Relaxed structures: amorphous SiO2/HfO2 with an oxide layer of 50% Li and 50% Ra

Each slab has the added oxide between SiO2 below and HfO2 above. Learned potentials melted, quenched and relaxed it. DFT then relaxed only its middle, for up to 12 steps.

A slab (Hf24Li4O102Ra4Si24), relaxed in r2SCAN:
158
Lattice="10.5 0 0 0 10.5 0 0 0 29" pbc="T T F"
O 4.816 9.271 5.326
O 5.303 1.534 5.452
O 2.946 6.941 5.549
O 7.318 10.379 5.537
O 1.127 8.597 5.64
O 5.71 4.229 5.753
Si 5.718 0.02 5.899
O 1.994 0.681 5.969
O 5.503 6.865 6.034
Si 4.252 7.87 6.041
O 0.053 6.23 6.116
Si 1.434 7.113 6.234
O 9.991 10.393 6.243
Si 5.011 2.874 6.334
O 3.381 3.003 6.3
O 7.854 5.862 6.252
O 0.699 2.908 6.409
Si 8.499 0.38 6.549
O 8.59 2.023 6.526
Si 6.28 5.552 6.54
Si 1.025 9.971 6.468
Si 2.096 2.129 6.725
Si 9.253 5.872 7.084
Si 9.8 2.844 7.256
O 5.594 0.103 7.522
O 3.852 8.416 7.508
O 9.397 4.352 7.622
O 5.571 2.79 7.878
O 1.685 7.072 7.854
O 1.512 9.627 7.998
O 8.112 10.235 7.992
O 6.005 5.307 8.141
O 2.183 1.842 8.33
O 9.069 6.907 8.347
Si 2.499 8.381 8.39
O 10.091 1.973 8.593
Si 6.66 10.375 8.704
Si 5.738 3.947 9.017
O 6.873 8.7 9.193
Si 1.014 1.986 9.454
O 4.194 4.121 9.541
Si 8.31 7.888 9.544
O 6.481 0.826 9.949
O 6.868 3.624 10.031
O 2.633 8.242 9.961
O 9.509 8.909 10.037
Li 0.807 5.26 10.096
Li 5.77 6.65 10.095
O 1.597 3.374 10.18
O 0.677 0.738 10.455
Si 3.095 4.058 10.726
Li 8.464 4.093 10.714
O 7.746 6.924 10.744
O 2.702 5.709 10.839
Si 9.993 10.158 10.998
O 9.991 5.059 11.216
Si 3.051 7.281 11.219
O 8.671 0.489 11.409
O 4.595 7.767 11.426
Si 7.028 0.71 11.521
Li 5.742 3.503 11.704
O 5.841 5.424 11.704
O 6.308 9.814 11.947
O 3.598 3.273 11.98
Si 7.064 6.287 12.182
O 0.299 9.563 12.267
O 6.641 1.932 12.435
O 2.146 7.656 12.47
Si 5.462 8.62 12.635
Si 9.804 5.548 12.717
Ra 2.95 0.843 13.027
O 8.176 5.423 12.993
O 10.138 7.133 12.963
O 6.577 7.531 13.12
Si 0.767 8.263 13.172
O 4.428 9.131 13.709
O 0.142 4.665 13.757
O 1.207 8.729 14.611
O 4.07 1.975 14.947
Ra 6.743 2.896 15.079
O 1.134 2.701 15.151
Si 0.252 4.104 15.309
Ra 3.48 7.14 15.371
Hf 3.076 3.388 15.763
O 9.24 4.24 15.915
O 4.68 4.644 15.956
O 1.503 4.98 16.019
Ra 1.603 10.185 16.899
O 3.814 8.617 17.554
O 3.005 3.346 17.698
O 6.881 3.627 17.69
O 9.941 0.789 17.777
O 3.665 0.857 17.839
O 6.751 0.949 17.844
O 6.863 6.106 17.8
O 10.346 6.099 17.944
O 6.807 8.899 17.854
O 10.458 3.542 17.958
Hf 5.197 4.892 18.037
O 3.326 5.982 17.956
Hf 8.691 4.712 18.054
Hf 1.54 4.81 18.297
Hf 5.109 10.023 18.309
Hf 8.36 10.26 18.299
O 1.511 8.462 19.002
Hf 6.868 7.418 19.346
Hf 3.344 7.518 19.311
O 8.83 8.591 19.299
Hf 3.271 2.085 19.398
Hf 10.413 2.13 19.4
Hf 6.758 2.326 19.386
O 5 3.396 19.41
O 8.574 3.316 19.544
Hf 10.424 7.371 19.476
O 1.564 0.873 19.801
O 1.629 3.385 19.756
O 5.167 6.114 19.765
O 8.539 6.056 19.826
O 5.073 8.633 19.775
O 8.46 0.825 19.921
O 5.128 0.868 19.92
O 1.613 6.089 19.921
O 3.338 2.002 21.522
O 6.833 1.998 21.523
O 10.338 1.998 21.528
O 6.835 7.248 21.533
O 10.335 7.248 21.532
O 3.34 7.252 21.53
O 3.332 4.725 21.724
O 6.834 4.724 21.724
O 10.338 4.721 21.723
O 3.334 9.976 21.727
O 6.836 9.971 21.722
O 10.335 9.972 21.719
Hf 1.584 0.588 22.009
Hf 5.086 0.586 22.01
Hf 8.585 0.587 22.009
Hf 1.585 5.837 22.017
Hf 5.084 5.838 22.017
Hf 8.587 5.838 22.015
Hf 3.334 3.249 23.109
Hf 6.833 3.251 23.107
Hf 10.335 3.251 23.11
Hf 3.335 8.502 23.114
Hf 6.836 8.5 23.114
Hf 10.335 8.504 23.111
O 1.593 1.956 23.482
O 5.087 1.956 23.482
O 8.578 1.959 23.48
O 1.583 4.396 23.542
O 5.081 4.396 23.538
O 8.587 4.398 23.535
O 1.591 7.208 23.486
O 5.085 7.205 23.492
O 8.587 7.208 23.488
O 1.581 9.649 23.536
O 5.086 9.646 23.535
O 8.586 9.649 23.535

A slab (Hf24Li4O102Ra4Si24), relaxed in r2SCAN:
158
Lattice="10.5 0 0 0 10.5 0 0 0 29" pbc="T T F"
O 3.835 1.949 5.403
O 5.42 7.312 5.401
O 4.566 9.791 5.485
O 4.214 4.76 5.649
O 7.179 9.641 5.563
O 2.009 0.063 5.836
O 2.869 7.014 5.94
O 0.617 8.298 5.893
O 9.753 10.49 5.894
Si 3.579 0.453 6.045
O 0.619 5.64 6.029
Si 5.799 8.831 5.967
Si 4.319 6.324 6.145
Si 3.627 3.347 6.248
O 7.817 1.751 6.252
Si 8.202 0.136 6.375
O 2.006 3.444 6.426
Si 0.658 9.84 6.391
O 9.778 3.491 6.536
Si 1.352 7.005 6.489
Si 0.667 4.243 6.859
Si 8.435 2.931 7.236
O 3.978 0.544 7.624
O 4.425 3.103 7.644
O 5.976 8.555 7.56
O 4.625 6.351 7.747
O 7.401 4.099 7.759
O 0.725 9.852 8
O 8.092 10.269 7.969
O 1.272 7.04 8.122
Si 4.677 1.736 8.482
O 0.771 4.534 8.457
O 8.822 2.155 8.603
Si 5.634 7.336 8.573
O 6.238 1.427 8.806
Si 7.788 0.97 9.018
O 6.863 6.361 9.023
Si 7.031 4.764 9.184
Si 1.222 5.895 9.25
Si 0.828 9.607 9.601
O 4.864 8.042 9.807
O 3.829 1.768 9.859
Li 9.984 3.624 9.897
O 5.753 4.119 9.934
O 2.31 9.042 10.005
O 2.597 5.751 10.061
O 10.108 8.63 10.119
O 8.301 4.545 10.179
O 0.004 6.128 10.247
O 0.499 0.484 10.319
O 8.306 0.684 10.532
Si 3.735 8.755 10.761
Si 9.811 7.374 11.063
Si 9.806 1.152 11.227
O 10.155 2.666 11.345
O 4.373 10.161 11.322
Si 3.951 1.333 11.445
O 8.283 6.864 11.354
Si 5.491 3.96 11.555
Si 3.016 5.938 11.635
Si 8.215 5.234 11.686
O 5.215 2.395 11.893
O 3.429 7.527 11.851
O 4.247 4.937 11.954
O 6.808 4.66 12.269
O 2.783 1.503 12.46
O 0.06 7.4 12.5
O 9.52 4.962 12.562
O 1.78 5.462 12.568
O 9.871 0.491 12.726
Li 6.411 10.077 12.909
Li 1.125 2.133 13.139
Si 0.269 5.866 13.142
O 7.814 1.937 13.835
Si 8.766 0.62 13.937
O 8.005 9.697 13.966
O 5.361 9.651 14.261
Li 4.496 8.067 14.365
O 0.226 5.828 14.685
O 1.24 2.313 15.131
Ra 3.563 0.688 15.414
O 9.399 0.838 15.421
O 3.062 8.241 15.562
Ra 0.276 8.321 15.596
Hf 6.747 9.332 15.686
Ra 2.443 4.743 15.755
Hf 7.665 2.334 15.891
O 5.845 7.501 15.891
O 6.604 0.84 16.19
Hf 0.345 1.624 16.692
O 8.393 8.953 16.939
O 6.507 3.456 17.024
O 1.226 10.386 17.02
Hf 4.22 7.949 17.098
O 3.449 2.677 17.157
O 1.016 6.373 17.225
O 9.055 2.6 17.357
O 3.921 6.028 17.528
O 5.713 9.47 17.488
Ra 7.469 6.079 17.96
O 0.958 2.818 18.243
O 3.336 9.527 18.274
Hf 8.595 9.585 18.811
Hf 6.167 2.645 18.895
O 10.28 8.328 18.876
O 10.011 0.589 18.973
Hf 2.957 2.708 18.962
Hf 1.397 9.746 18.965
Hf 0.665 6.403 19.064
O 4.636 1.323 19.232
O 9.915 4.848 19.198
Hf 9.683 2.917 19.31
O 4.803 4.064 19.327
O 4.911 7.705 19.264
Hf 5.119 9.841 19.307
O 7.217 0.724 19.488
Hf 4.06 5.927 19.479
O 7.635 3.832 19.59
O 2.296 4.712 19.62
O 2.135 0.942 19.723
O 2.198 7.678 19.681
O 7.547 8.14 19.664
O 0.772 2.631 21.273
O 6.018 2.647 21.272
O 0.776 6.134 21.274
O 6.021 6.137 21.272
O 0.769 9.64 21.268
O 6.019 9.634 21.265
O 3.296 2.641 21.471
O 8.546 2.64 21.467
O 3.299 6.138 21.468
O 8.551 6.135 21.461
O 3.296 9.639 21.46
O 8.543 9.636 21.471
Hf 2.181 0.888 21.754
Hf 7.434 0.889 21.753
Hf 2.183 4.389 21.759
Hf 7.43 4.389 21.757
Hf 2.183 7.889 21.752
Hf 7.432 7.884 21.753
Hf 4.767 9.638 22.848
Hf 4.767 2.64 22.858
Hf 10.017 2.636 22.855
Hf 4.769 6.139 22.857
Hf 10.016 6.134 22.855
Hf 10.019 9.635 22.853
O 0.81 0.884 23.227
O 6.059 0.89 23.22
O 0.81 4.384 23.229
O 6.061 4.391 23.232
O 0.811 7.891 23.221
O 6.061 7.889 23.224
O 3.62 0.887 23.279
O 8.87 0.889 23.281
O 3.619 4.392 23.289
O 8.869 4.389 23.283
O 3.62 7.892 23.279
O 8.87 7.881 23.281

A slab (Hf24Li4O102Ra4Si24), relaxed in r2SCAN:
158
Lattice="10.5 0 0 0 10.5 0 0 0 29" pbc="T T F"
O 3.696 0.195 5.374
O 1.957 2.213 5.412
O 0.95 10.071 5.461
O 6.264 9.827 5.574
O 7.103 7.134 5.747
Si 2.177 0.62 5.834
O 6.562 4.452 5.842
O 9.173 5.46 5.838
O 8.821 9.131 5.757
O 1.336 4.87 5.928
O 0.394 7.495 6.089
Si 5.102 0.3 6.23
O 3.919 3.954 6.186
Si 7.304 8.705 6.202
Si 10.387 9.056 6.245
Si 2.313 3.588 6.278
Si 7.601 5.665 6.285
O 5.554 1.892 6.35
Si 0.138 5.901 6.439
Si 5.445 3.518 6.644
O 2.238 0.575 7.443
O 4.855 10.169 7.715
O 2.057 3.175 7.826
O 6.982 8.707 7.816
O 10.259 9.547 7.788
O 7.612 5.646 7.907
O 0.058 5.784 8.053
O 5.776 3.847 8.234
Si 1.889 1.726 8.51
O 4.657 7.613 8.62
Si 5.565 8.991 8.58
O 0.335 1.472 8.906
Si 6.919 4.729 9.038
O 2.913 5.678 9.064
Si 10.296 10.442 9.116
Si 1.261 5.93 9.271
Li 5.069 2.278 9.396
O 8.757 0.086 9.582
O 3.023 1.577 9.716
Si 4.3 6.41 9.656
O 6.645 1.685 9.789
O 5.699 5.575 9.829
O 1.292 7.467 9.786
O 7.979 4.289 10.137
O 5.936 9.324 10.063
O 0.723 4.916 10.415
O 0.556 9.832 10.354
Si 7.827 0.991 10.543
O 3.03 9.501 10.466
Si 1.621 8.711 10.756
Si 3.216 0.532 10.999
O 3.936 6.965 11.164
O 8.746 2.075 11.341
Si 5.876 9.888 11.538
O 4.745 0.58 11.604
Si 8.207 3.559 11.584
O 7.266 0.107 11.862
Si 0.325 5.065 11.99
O 2.313 0.954 12.214
O 10.264 6.56 12.215
O 1.479 8.472 12.328
O 6.787 3.591 12.431
O 9.475 4.206 12.38
O 5.59 8.662 12.524
Si 4.713 7.266 12.578
O 5.869 6.1 12.686
O 1.615 4.663 12.87
Si 0.361 7.674 13.242
Li 5.75 1.664 13.342
O 4.241 4.094 13.269
Si 5.807 4.601 13.353
O 3.922 7.396 13.937
O 9.696 8.568 13.868
Si 2.745 4.294 14.029
Hf 2.572 0.895 14.186
O 1.157 6.909 14.378
O 0.702 0.55 14.513
O 2.234 2.852 14.572
O 4.572 1.364 14.773
O 6.433 4.66 14.806
Ra 7.205 7.299 14.96
O 2.923 5.285 15.284
O 3.105 9.771 15.441
Ra 10.019 2.705 15.532
O 8.499 0.504 15.551
Hf 2.641 7.469 15.594
Hf 10.19 9.676 15.602
O 5.79 9.266 16.39
O 1.081 8.405 16.464
Hf 4.491 0.427 16.557
O 8.712 8.586 16.602
Ra 4.827 4.01 16.895
Hf 7.557 10.159 17.051
O 0.192 0.368 17.189
O 6.228 1.322 17.454
O 3.277 1.814 17.48
O 3.455 7.035 17.502
Li 1.807 9.82 17.535
O 6.416 6.761 17.734
O 10.142 2.822 18.096
Hf 5.124 8.269 18.217
O 3.731 9.91 18.322
Ra 10.101 7.552 18.693
O 8.542 0.049 18.754
O 6.314 9.662 18.997
Hf 10.283 1 19.05
O 8.549 4.946 19.107
O 1.325 5.042 19.084
O 4.84 4.984 19.33
Hf 3.001 1.21 19.363
O 1.45 10.363 19.408
Hf 6.844 5.911 19.525
Hf 3.072 6.037 19.488
Hf 6.747 1.027 19.551
Hf 10.228 4.011 19.631
O 4.886 1.839 19.955
O 8.44 2.196 20.036
O 1.312 2.355 19.996
O 1.772 7.495 20.03
O 4.707 7.485 19.985
Li 2.694 9.027 19.971
O 8.002 7.405 20.06
O 3.114 0.82 21.628
O 6.618 0.82 21.628
O 10.117 0.819 21.629
O 3.121 6.07 21.628
O 6.623 6.07 21.625
O 10.118 6.069 21.627
O 3.122 3.347 21.828
O 6.624 3.348 21.825
O 10.121 3.348 21.827
O 3.121 8.599 21.823
O 6.62 8.598 21.82
O 10.121 8.597 21.823
Hf 1.37 2.236 22.114
Hf 4.873 2.237 22.113
Hf 8.371 2.235 22.114
Hf 1.371 7.486 22.11
Hf 4.87 7.486 22.108
Hf 8.371 7.486 22.108
Hf 3.122 4.821 23.215
Hf 6.624 4.825 23.213
Hf 10.121 4.821 23.215
Hf 3.12 10.073 23.213
Hf 6.619 10.07 23.212
Hf 10.119 10.072 23.213
O 1.368 0.867 23.587
O 4.868 0.868 23.585
O 8.369 0.868 23.589
O 1.37 3.675 23.642
O 4.875 3.678 23.639
O 8.372 3.679 23.639
O 1.372 6.117 23.583
O 4.873 6.118 23.582
O 8.371 6.121 23.586
O 1.37 8.926 23.635
O 4.871 8.926 23.636
O 8.368 8.927 23.632

A slab (Hf24Li4O102Ra4Si24), relaxed in r2SCAN:
158
Lattice="10.5 0 0 0 10.5 0 0 0 29" pbc="T T F"
O 8.274 3.358 5.339
O 6.327 1.685 5.42
O 5.627 4.313 5.654
O 10.084 5.055 5.748
O 4.597 10.316 5.78
O 1.891 0.118 5.879
Si 6.782 3.162 5.911
O 0.167 2.249 6.053
Si 9.652 3.538 6.195
O 1.067 7.062 6.201
O 9.02 7.674 6.22
O 9.786 10.264 6.18
Si 5.993 0.391 6.348
O 7.184 9.766 6.283
O 3.271 8.268 6.42
O 3.303 5.57 6.496
Si 3.222 9.884 6.501
Si 0.534 0.724 6.583
Si 10.114 6.482 6.559
Si 8.67 9.215 6.711
Si 4.653 4.762 6.92
Si 2.508 6.942 6.913
O 6.888 3.154 7.539
O 4.352 3.371 7.757
O 9.363 3.619 7.778
O 5.704 0.952 7.872
O 5.41 5.811 7.886
O 3.261 10.345 8.053
O 0.81 0.624 8.212
O 9.987 6.098 8.15
Si 5.638 2.513 8.345
O 8.748 9.251 8.332
O 2.224 7.022 8.505
Si 9.175 4.836 8.817
O 6.569 7.898 8.83
Si 2.168 0.381 9.102
O 7.698 5.417 9.081
Si 6.348 6.304 9.086
Si 7.583 9.024 9.472
O 2.814 1.521 9.943
O 6.045 2.482 9.921
Si 1.958 7.787 9.891
O 1.546 9.429 9.851
O 6.97 10.445 9.95
O 10.054 4.53 10.129
Li 10.112 9.708 10.419
O 5.722 6.174 10.596
O 3.378 7.846 10.633
O 0.82 6.945 10.69
Si 6.947 1.361 10.788
O 2.898 4.078 10.841
O 8.441 8.539 10.761
O 8.484 1.874 11.039
Si 2.453 2.616 11.145
O 0.84 2.31 11.292
Li 4.677 4.154 11.329
Si 10.464 5.644 11.252
O 9.001 6.21 11.629
Si 9.928 1.796 11.926
O 4.141 9.949 12.03
O 10.132 0.202 12.105
O 6.086 1.181 12.143
Si 3.544 8.457 12.118
Si 8.495 7.627 12.156
O 3.53 2.067 12.309
Si 5.727 6.38 12.26
O 0.543 4.953 12.566
O 6.982 7.364 12.684
Si 4.553 0.868 12.755
O 4.544 7.403 12.848
O 5.512 4.954 12.886
O 2.159 8.332 12.938
O 9.405 8.334 13.233
O 9.702 2.687 13.256
Hf 0.645 9.535 13.499
O 1.915 0.448 13.928
Si 10.386 4.111 13.857
O 4.716 0.773 14.331
Li 3.336 7.589 14.541
O 9.175 4.85 14.597
O 1.114 3.917 14.849
Ra 3.644 4.032 14.877
Ra 6.486 9.256 15.267
O 0.508 9.141 15.402
O 3.81 9.02 15.6
Hf 2.776 0.242 15.701
Ra 7.705 2.983 15.737
O 8.479 0.437 16.049
O 3.265 6.453 15.959
Ra 0.374 6.254 16.297
O 0.966 1.217 16.454
O 3.696 1.828 16.519
Hf 10.053 10.212 16.839
Hf 3.573 7.767 17.377
O 9.255 8.439 17.523
O 2.268 9.517 17.528
O 9.578 3.486 17.634
O 5.58 3.799 17.701
O 5.494 8.523 17.686
O 2.22 3.99 17.892
Hf 0.852 2.463 18.05
Hf 4.244 2.336 18.329
O 2.019 6.931 18.392
O 10.475 0.604 18.745
O 5.53 0.895 18.696
O 4.322 6.183 18.939
O 2.475 1.433 19.038
O 7.62 6.007 19.052
O 10.229 6.05 19.104
Hf 5.874 4.939 19.323
Hf 2.503 5.31 19.349
Hf 9.096 7.689 19.293
Hf 5.626 9.57 19.335
Hf 9.114 4.435 19.354
Hf 1.846 10.038 19.389
O 3.738 9.053 19.837
O 0.325 3.397 19.921
O 7.361 3.529 19.932
O 4.023 3.737 19.899
O 0.296 8.741 19.938
O 7.422 8.796 19.911
Li 9.25 0.857 20.154
O 2.12 4.85 21.54
O 5.622 4.854 21.542
O 9.113 4.854 21.542
O 2.12 10.098 21.536
O 5.621 10.102 21.537
O 9.112 10.103 21.537
O 2.123 2.323 21.731
O 5.625 2.325 21.737
O 9.123 2.327 21.735
O 2.123 7.572 21.733
O 5.623 7.575 21.737
O 9.121 7.575 21.735
Hf 0.373 3.438 22.023
Hf 3.873 3.439 22.023
Hf 7.373 3.443 22.026
Hf 0.373 8.687 22.019
Hf 3.874 8.688 22.02
Hf 7.372 8.692 22.023
Hf 2.123 0.851 23.119
Hf 5.624 0.852 23.122
Hf 9.122 0.853 23.121
Hf 2.123 6.102 23.123
Hf 5.624 6.103 23.127
Hf 9.121 6.104 23.126
O 0.374 1.999 23.548
O 3.872 1.998 23.549
O 7.374 2 23.549
O 0.371 4.808 23.494
O 3.873 4.808 23.496
O 7.37 4.81 23.504
O 0.373 7.25 23.549
O 0.37 10.057 23.488
O 3.872 10.057 23.491
O 7.371 10.059 23.499
O 3.872 7.25 23.55
O 7.374 7.251 23.551

A slab (Hf24Li4O102Ra4Si24), relaxed in r2SCAN:
158
Lattice="10.5 0 0 0 10.5 0 0 0 29" pbc="T T F"
O 10.432 10.447 5.177
O 2.629 0.649 5.278
O 0.204 5.222 5.275
O 7.85 9.579 5.3
O 2.8 4.302 5.395
O 0.784 2.546 5.455
O 5.471 4.987 5.507
O 8.093 5.905 5.466
O 9.876 7.841 5.629
O 6.049 7.687 5.659
O 5.212 10.276 5.674
Si 1.084 0.961 5.759
Si 1.238 4.073 5.856
Si 9.383 9.387 5.87
O 4.524 2.376 5.99
Si 6.55 6.152 5.973
Si 9.622 6.257 5.976
Si 4.026 0.804 6.146
Si 4.257 4.004 6.09
Si 6.425 9.243 6.058
O 1.032 0.646 7.346
O 1.184 4.244 7.468
O 9.28 9.691 7.475
O 4.113 4.438 7.647
O 6.723 6.075 7.568
O 9.85 6.064 7.594
O 3.598 0.367 7.68
O 6.734 9.429 7.66
Si 8.024 10.09 8.424
Si 2.177 0.593 8.469
O 7.815 1.216 8.514
Si 0.467 5.274 8.488
O 5.628 2.714 8.794
O 4.921 7.676 8.944
Si 5.989 6.402 9.008
Si 4.554 3.865 9.113
O 1.486 6.351 9.161
O 2.517 9.627 9.261
O 1.804 1.771 9.467
O 9.86 4.626 9.525
Si 6.893 2.053 9.633
Si 3.836 8.674 9.747
O 5.117 5.235 9.756
O 7.315 6.303 9.935
O 8.45 9.477 9.871
O 9.602 7.012 10.056
O 3.646 3.257 10.29
Si 8.775 5.624 10.265
O 7.65 3.263 10.412
Si 1.423 7.292 10.515
O 4.774 9.677 10.527
O 2.98 7.715 10.74
Si 9.437 8.481 10.669
O 0.566 8.757 10.675
O 6.458 1.018 10.802
Si 2.272 2.532 10.877
O 1.423 3.846 11.302
Li 1.75 10.24 11.388
Si 5.654 10.401 11.666
O 8.668 5.139 11.831
O 1.012 6.389 11.776
Li 4.72 4.816 11.885
O 2.223 1.413 11.978
Si 7.687 3.722 12.05
O 8.914 8.232 12.159
Si 1.702 4.998 12.448
O 6.593 9.285 12.367
O 6.26 4.133 12.564
O 4.654 0.456 12.772
O 8.503 2.668 12.916
O 3.209 5.185 12.876
Si 7.793 8.751 13.309
O 0.63 4.907 13.642
Hf 9.74 6.475 13.595
Li 1.812 1.407 13.867
O 7.694 7.386 14.136
O 0.326 7.999 14.136
O 8.511 9.894 14.136
Si 4.941 0.628 14.397
O 0.006 1.004 14.418
O 6.438 1.229 14.462
Hf 8.535 1.474 14.546
O 3.777 1.635 15.013
O 9.191 5.677 15.231
Ra 3.157 7.461 15.248
O 4.569 9.813 15.237
Ra 5.544 3.81 15.289
Hf 10.381 9.615 15.418
O 8.338 2.848 15.956
O 1.791 9.633 15.99
Ra 0.481 3.953 16.131
Hf 8.085 6.853 16.512
O 9.657 8.16 16.558
Hf 3.227 0.375 16.697
O 9.031 0.394 16.662
O 2.671 5.446 16.827
O 6.46 5.648 16.845
O 1.587 1.624 16.919
O 6.913 8.415 17.189
O 6.139 2.017 17.292
Hf 8.128 1.836 17.721
O 3.99 9.42 17.887
O 8.725 5.851 18.198
O 3.601 1.565 18.462
O 9.919 2.72 18.459
O 4.732 6.812 18.579
Hf 5.626 8.594 18.647
Hf 3.065 5.575 18.701
Hf 1.433 1.864 18.846
O 4.744 4.167 18.827
Hf 6.41 5.459 18.834
Ra 9.445 9.001 18.944
Hf 5.34 2.282 19.052
O 7.397 3.607 19.138
Li 2.582 8.916 19.119
O 7.118 0.584 19.308
O 1.854 3.862 19.317
O 1.974 7.116 19.292
O 1.509 10.472 19.337
Hf 9.365 4.385 19.64
O 7.121 7.307 19.598
O 5.502 9.147 20.718
O 0.232 5.643 20.861
O 0.558 1.689 21.004
O 5.625 5.612 20.97
O 0.38 8.833 21.112
O 2.869 8.96 21.101
O 2.886 1.841 21.247
O 5.681 1.994 21.158
O 9.558 3.364 21.165
O 2.946 5.498 21.16
Hf 6.873 0.154 21.394
Hf 2.046 3.705 21.388
Hf 1.839 7.16 21.407
Hf 1.758 0.156 21.471
O 8.141 5.198 21.45
Hf 7.082 7.024 21.578
O 8.117 9.05 21.621
O 8.192 1.566 22.046
Hf 6.993 3.503 22.536
Hf 4.356 8.932 22.515
Hf 9.72 5.384 22.634
Hf 4.476 5.633 22.669
Hf 9.778 8.725 22.672
Hf 4.408 1.746 22.768
Hf 9.953 2.046 22.767
O 3.632 3.71 22.838
O 0.717 3.709 22.914
O 0.526 7.136 22.976
O 3.213 7.25 23.005
O 5.705 7.462 22.952
O 5.651 10.469 22.964
O 0.124 0.121 23.12
O 3.102 0.093 23.077
O 8.586 7.076 23.095
O 8.804 3.656 23.476
O 6.164 4.989 23.456
O 5.934 2.437 23.776

A slab (Hf24Li4O102Ra4Si24), relaxed in r2SCAN:
158
Lattice="10.5 0 0 0 10.5 0 0 0 29" pbc="T T F"
O 8.019 7.15 5.373
O 6.321 9.27 5.478
O 5.318 6.712 5.625
O 8.17 0.663 5.828
O 4.869 4.063 5.766
O 5.598 1.404 6
O 0.346 6.641 6.02
Si 6.573 7.713 5.951
O 3.066 2.214 6.178
Si 6.651 0.181 6.265
O 2.818 5.676 6.271
O 0.367 1.914 6.416
Si 4.449 5.534 6.365
Si 9.285 6.987 6.411
Si 4.62 2.615 6.498
O 8.524 3.012 6.597
Si 9.27 1.555 6.693
O 1.88 10.378 6.743
Si 1.857 1.486 6.975
Si 1.638 6.504 7.022
O 9.398 8.479 7.064
O 8.886 5.684 7.294
O 2.342 7.92 7.342
O 6.735 7.722 7.571
Si 8.494 4.187 7.71
O 6.513 10.289 7.863
O 9.37 0.597 8.017
O 4.791 5.529 7.961
Si 1.972 9.331 7.977
O 4.869 2.918 8.099
Si 9.541 9.507 8.32
O 7.057 4.287 8.41
O 1.124 5.967 8.488
O 2.27 1.735 8.563
O 9.59 3.572 8.738
Si 6.81 8.898 8.681
Si 5.484 4.293 8.755
O 0.569 9.319 8.813
O 3.149 9.835 8.969
O 8.337 9.03 9.282
Li 2.905 3.293 9.578
Si 2.927 0.749 9.705
O 5.821 8.784 9.95
Si 1.047 5.672 10.086
O 4.253 1.53 10.189
O 1.29 3.997 10.199
Si 10.105 3.819 10.251
O 5.068 3.991 10.308
O 9.978 5.454 10.537
O 1.722 0.7 10.722
O 6.907 2.167 10.906
Si 5.327 2.479 11.015
O 2.019 6.536 10.969
O 9.491 2.731 11.218
Si 5.525 8.664 11.589
O 4.232 7.657 11.741
O 2.006 8.951 11.924
Si 8.107 2.374 12.05
Si 2.678 7.507 12.151
O 4.974 10.143 12.229
Si 1.657 10.487 12.201
O 6.72 8.119 12.425
O 4.859 2.333 12.544
O 0.129 0.111 12.59
O 2.726 0.946 12.931
O 8.266 0.996 12.873
O 7.771 3.595 12.981
Si 4.329 0.863 13.155
Li 8.244 7.338 13.272
Si 9.398 0.079 13.614
O 2.386 6.918 13.609
O 8.843 9.147 14.083
O 8.568 5.72 14.265
Si 7.985 4.261 14.521
O 4.606 0.808 14.72
O 2.254 9.625 14.708
Ra 5.721 8.682 14.996
O 9.936 0.593 15.059
O 6.519 4.194 15.184
O 9.002 3.235 15.383
Ra 3.869 4.422 15.352
Hf 2.111 7.844 15.485
Li 8.994 6.481 15.838
O 1.737 2.355 15.898
O 3.873 7.064 16.015
O 0.136 7.806 16.101
Hf 2.741 0.516 16.167
O 7.894 8.008 16.233
Hf 9.331 9.335 16.21
Hf 10.307 2.097 16.547
Ra 6.608 2.152 16.82
O 2.67 9.045 17.137
O 1.831 6.187 17.286
O 8.897 0.54 17.382
O 4.269 0.837 17.39
O 1.185 0.583 17.53
O 6.183 9.38 17.538
O 8.836 6.01 17.753
O 4.493 3.886 17.864
O 5.49 6.59 18.013
O 9.976 3.268 18.16
Hf 0.224 6.941 18.212
Hf 3.489 7.245 18.155
Hf 7.288 7.547 18.176
O 9.42 8.638 18.273
O 7.072 3.63 18.92
Hf 5.184 10.407 18.951
Ra 2.099 3.426 19.11
Hf 8.774 4.58 19.233
Hf 5.469 4.899 19.21
O 1.532 8.056 19.183
Hf 1.845 9.997 19.208
O 4.096 8.779 19.326
Hf 8.662 10.217 19.346
O 6.971 0.799 19.702
O 3.662 5.893 19.748
O 7.281 8.712 19.736
O 0.065 0.394 19.848
O 3.384 0.748 19.803
O 0.011 5.713 19.77
O 7.216 6.02 19.811
Li 5.575 8.291 20.346
O 1.828 4.641 21.459
O 5.324 4.642 21.462
O 8.833 4.644 21.462
O 1.823 9.892 21.454
O 5.333 9.893 21.455
O 8.828 9.894 21.455
O 1.832 1.92 21.643
O 5.327 1.921 21.648
O 8.829 1.92 21.648
O 5.328 7.168 21.65
O 1.829 7.166 21.652
O 8.827 7.169 21.65
Hf 0.08 0.801 21.935
Hf 3.578 0.802 21.933
Hf 7.078 0.803 21.936
Hf 3.578 6.049 21.945
Hf 0.078 6.05 21.945
Hf 7.077 6.052 21.942
Hf 1.831 3.385 23.041
Hf 5.327 3.385 23.043
Hf 8.831 3.385 23.041
Hf 1.828 8.636 23.039
Hf 5.329 8.637 23.039
Hf 8.828 8.64 23.039
O 0.083 4.678 23.419
O 3.574 4.676 23.418
O 7.079 4.679 23.413
O 0.077 9.93 23.41
O 3.576 9.926 23.401
O 7.08 9.932 23.411
O 0.082 2.236 23.461
O 3.578 2.232 23.468
O 7.078 2.239 23.464
O 0.076 7.488 23.467
O 3.58 7.486 23.471
O 7.077 7.489 23.468
